Relaxed structures from a DFT study of the (10-12)[1-210] symmetric tilt grain boundary in hcp Re

They can include metastable forms and reference structures, such as a clean host or a free molecule. Learned potentials proposed many of the starting structures, and made any amorphous part.

One form of the boundary (Re32), relaxed in r2SCAN:
{"group": "Pmma", "cell": {"a": 26.073, "b": 2.758, "c": 6.537}, "sites": [["Re", "2e", 0.25, 0, 0.2254], ["Re", "2e", 0.25, 0, 0.6381], ["Re", "4i", 0.0104, 0, 0.7049], ["Re", "4i", 0.1158, 0, 0.7602], ["Re", "4i", 0.1353, 0, 0.1704], ["Re", "4j", 0.052, 0.5, 0.0262], ["Re", "4j", 0.0723, 0.5, 0.4381], ["Re", "4j", 0.1751, 0.5, 0.4818], ["Re", "4j", 0.198, 0.5, 0.9229]]}

The cleaved cell (Re32), relaxed in r2SCAN:
32
Lattice="2.7583 0 0 0 6.5371 0 0 0 39.0756" pbc="T T F"
Re 1.376 3.49 7.024
Re 2.755 5.511 7.942
Re 2.755 1.571 8.327
Re 1.376 3.671 9.493
Re 1.376 6.369 10.082
Re 2.755 1.919 11.055
Re 2.755 4.625 11.691
Re 1.376 0.172 12.744
Re 1.376 2.861 13.28
Re 2.755 4.958 14.406
Re 2.755 1.109 14.929
Re 1.376 3.133 15.945
Re 1.376 6.027 16.557
Re 2.755 1.469 17.908
Re 2.755 4.169 17.905
Re 1.376 6.028 19.261
Re 1.376 3.151 19.861
Re 2.755 1.114 20.892
Re 2.755 4.962 21.411
Re 1.376 2.862 22.535
Re 1.376 0.166 23.075
Re 2.755 4.61 24.145
Re 2.755 1.931 24.697
Re 1.376 6.361 25.779
Re 1.376 3.669 26.334
Re 2.755 1.578 27.389
Re 2.755 5.408 28.015
Re 1.376 3.318 29
Re 1.376 0.62 29.586
Re 2.755 5.057 30.745
Re 2.755 2.459 31.137
Re 1.376 0.437 32.051
